Relaxed structures: Cmcm Fe3Al2Si4(010) on I4/mcm CuAl2(211)

3 cells of Fe3Al2Si4(010) on 3 of CuAl2(211), with [001] along [1-31]; the film is strained by +4.8% and −2.7% in the plane and −0.9% along its normal. The learned potential PET-MAD placed the film on the substrate, for up to three pairs of terminations. DFT then relaxed up to 6 Å on each side of the interface, with the rest of the substrate held and the rest of the film rigid, and the same atoms of each slab alone.

The strained slab of Cmcm Fe3Al2Si4(010) alone (24 Al, 36 Fe and 48 Si atoms), relaxed in r2SCAN+rVV10:
108
Lattice="-6.194 7.5546 0 -8.4042 -7.5546 0 0 0 25.6" pbc="T T F"
Si -13.493 0.252 6.921
Si -10.69 2.755 6.915
Si -7.915 5.356 6.913
Al -6.833 -4.937 8.01
Al -4.03 -2.421 8.046
Al -8.373 2.985 8.032
Si -10.58 -3.126 8.083
Si -7.778 -0.513 8.122
Al -1.224 0.099 8.067
Al -11.186 0.452 8.08
Si -4.592 1.103 8.102
Al -5.596 5.487 8.05
Fe -5.529 -0.768 9.227
Fe -6.867 1.34 9.217
Fe -8.297 -3.269 9.262
Fe -9.697 -1.254 9.252
Fe -13.489 0.253 9.293
Fe -2.689 1.807 9.295
Fe -10.681 2.773 9.293
Fe -4.127 3.76 9.28
Fe -7.921 5.334 9.302
Si -8.787 -5.514 9.566
Si -6 -3.03 9.559
Si -12.007 -1.527 9.583
Si -3.219 -0.468 9.594
Si -9.181 1.03 9.585
Si -6.427 3.578 9.574
Si -10.372 -3.579 10.392
Si -7.571 -1.083 10.406
Si -4.836 1.59 10.406
Si -12.094 1.523 10.551
Si -9.303 4.049 10.554
Si -6.501 6.569 10.555
Si -7.541 -4.05 11.273
Si -4.756 -1.533 11.262
Si -10.468 -0.457 11.272
Si -1.927 0.989 11.287
Si -7.652 2.069 11.263
Si -4.875 4.58 11.286
Fe -5.261 -3.823 11.65
Fe -9.932 1.821 11.648
Fe -8.055 -6.335 11.653
Fe -9.016 -2.265 11.68
Fe -2.475 -1.281 11.654
Fe -12.743 -0.703 11.651
Fe -6.207 0.267 11.668
Fe -3.401 2.789 11.683
Fe -7.154 4.36 11.66
Al -11.284 -2.436 12.733
Al -6.726 -2.08 12.746
Al -8.476 0.087 12.722
Al -3.931 0.442 12.727
Al -9.52 -4.592 12.75
Al -5.685 2.604 12.75
Si -12.101 1.523 12.944
Si -9.3 4.041 12.944
Si -6.498 6.559 12.944
Si -9.006 -2.255 13.97
Si -6.204 0.263 13.97
Si -3.403 2.781 13.97
Al -8.171 -6.244 14.194
Al -5.369 -3.726 14.194
Al -2.568 -1.208 14.194
Al -12.64 -0.783 14.193
Al -9.838 1.735 14.193
Al -7.037 4.253 14.193
Fe -9.662 -4.49 15.23
Fe -11.145 -2.537 15.229
Fe -6.861 -1.972 15.23
Fe -8.343 -0.019 15.229
Fe -4.06 0.547 15.23
Fe -12.104 1.521 15.222
Fe -5.542 2.499 15.229
Fe -9.303 4.04 15.222
Fe -6.501 6.558 15.222
Si -7.388 -4.244 15.591
Si -4.587 -1.726 15.591
Si -10.617 -0.266 15.587
Si -1.786 0.792 15.591
Si -7.815 2.252 15.587
Si -5.014 4.77 15.587
Si -9 -2.254 16.287
Si -6.199 0.264 16.287
Si -3.397 2.782 16.287
Si -13.504 0.263 16.836
Si -10.702 2.781 16.836
Si -7.901 5.299 16.836
Si -8.93 -5.338 17.313
Si -6.129 -2.82 17.313
Si -11.876 -1.687 17.308
Si -3.328 -0.302 17.313
Si -9.075 0.831 17.308
Si -6.273 3.349 17.308
Fe -6.696 -5.059 17.573
Fe -10.4 -3.511 17.601
Fe -3.894 -2.54 17.573
Fe -7.598 -0.993 17.601
Fe -1.093 -0.022 17.573
Fe -11.311 0.546 17.568
Fe -4.797 1.525 17.601
Fe -8.509 3.064 17.568
Fe -5.708 5.582 17.568
Al -8.185 -3.302 18.594
Al -9.822 -1.201 18.59
Al -5.383 -0.784 18.594
Al -7.02 1.318 18.59
Al -2.582 1.734 18.594
Al -4.219 3.836 18.59
